Relaxed structures: Im-3m Fe(110) on Pm-3m ScF3(110)

4 cells of Fe(110) on 1 of ScF3(110), with [1-10] along [001]; the film is strained by −0.1% and −0.1% in the plane and +0.2% along its normal. The learned potential PET-MAD placed the film on the substrate, for up to three pairs of terminations. DFT then relaxed up to 6 Å on each side of the interface, with the rest of the substrate held and the rest of the film rigid, and the same atoms of each slab alone.

The interface (F21Fe24Sc7), relaxed in r2SCAN+rVV10:
52
Lattice="4.0316 0 0 0 5.7015 0 0 0 44.8" pbc="T T F"
F 0 0.717 6.753
Sc 0.005 0.013 8.441
F 2.02 5.467 8.47
F 4.031 4.084 9.672
F 0.001 1.382 9.846
Sc 0.003 2.854 11.232
F 2.018 2.851 11.257
F 0 1.425 12.648
F 0 4.276 12.648
Sc 0 0 14.074
F 2.016 0 14.074
F 0 1.425 15.499
F 0 4.276 15.499
Sc 0 2.851 16.924
F 2.016 2.851 16.924
F 0 1.425 18.35
F 0 4.276 18.35
Sc 0 0 19.775
F 2.016 0 19.775
F 0 1.425 21.201
F 0 4.276 21.201
Sc 0.002 2.835 22.625
F 2.019 2.901 22.638
F 0.012 1.23 23.824
F 0.002 4.063 24.24
F 2.027 5.697 25.303
Sc 0.016 0 25.4
F 4.015 1.779 26.403
Fe 0.144 0.883 28.207
Fe 2.165 2.406 28.178
Fe 0.146 3.853 28.169
Fe 2.157 5.191 28.233
Fe 2.162 0.948 30.209
Fe 0.148 2.368 30.184
Fe 2.163 3.784 30.214
Fe 0.145 5.218 30.227
Fe 0.146 0.946 32.226
Fe 2.162 2.367 32.228
Fe 0.146 3.789 32.231
Fe 2.162 5.216 32.226
Fe 2.16 0.942 34.248
Fe 0.144 2.367 34.248
Fe 2.16 3.793 34.248
Fe 0.144 5.218 34.248
Fe 0.144 0.942 36.27
Fe 2.16 2.367 36.27
Fe 0.144 3.793 36.27
Fe 2.16 5.218 36.27
Fe 2.16 0.942 38.292
Fe 0.144 2.367 38.292
Fe 2.16 3.793 38.292
Fe 0.144 5.218 38.292

The strained slab of Im-3m Fe(110) alone (Fe24), relaxed in r2SCAN+rVV10:
24
Lattice="4.0316 0 0 0 5.7015 0 0 0 24" pbc="T T F"
Fe 3.862 0.91 6.954
Fe 1.846 2.335 6.954
Fe 3.862 3.76 6.954
Fe 1.846 5.186 6.954
Fe 1.846 0.91 8.96
Fe 3.862 2.335 8.96
Fe 1.846 3.76 8.96
Fe 3.862 5.186 8.96
Fe 3.862 0.91 10.984
Fe 1.846 2.335 10.984
Fe 3.862 3.76 10.984
Fe 1.846 5.186 10.984
Fe 1.846 0.91 13.011
Fe 3.862 2.335 13.011
Fe 1.846 3.76 13.011
Fe 3.862 5.186 13.011
Fe 3.862 0.91 15.033
Fe 1.846 2.335 15.033
Fe 3.862 3.76 15.033
Fe 1.846 5.186 15.033
Fe 1.846 0.91 17.055
Fe 3.862 2.335 17.055
Fe 1.846 3.76 17.055
Fe 3.862 5.186 17.055
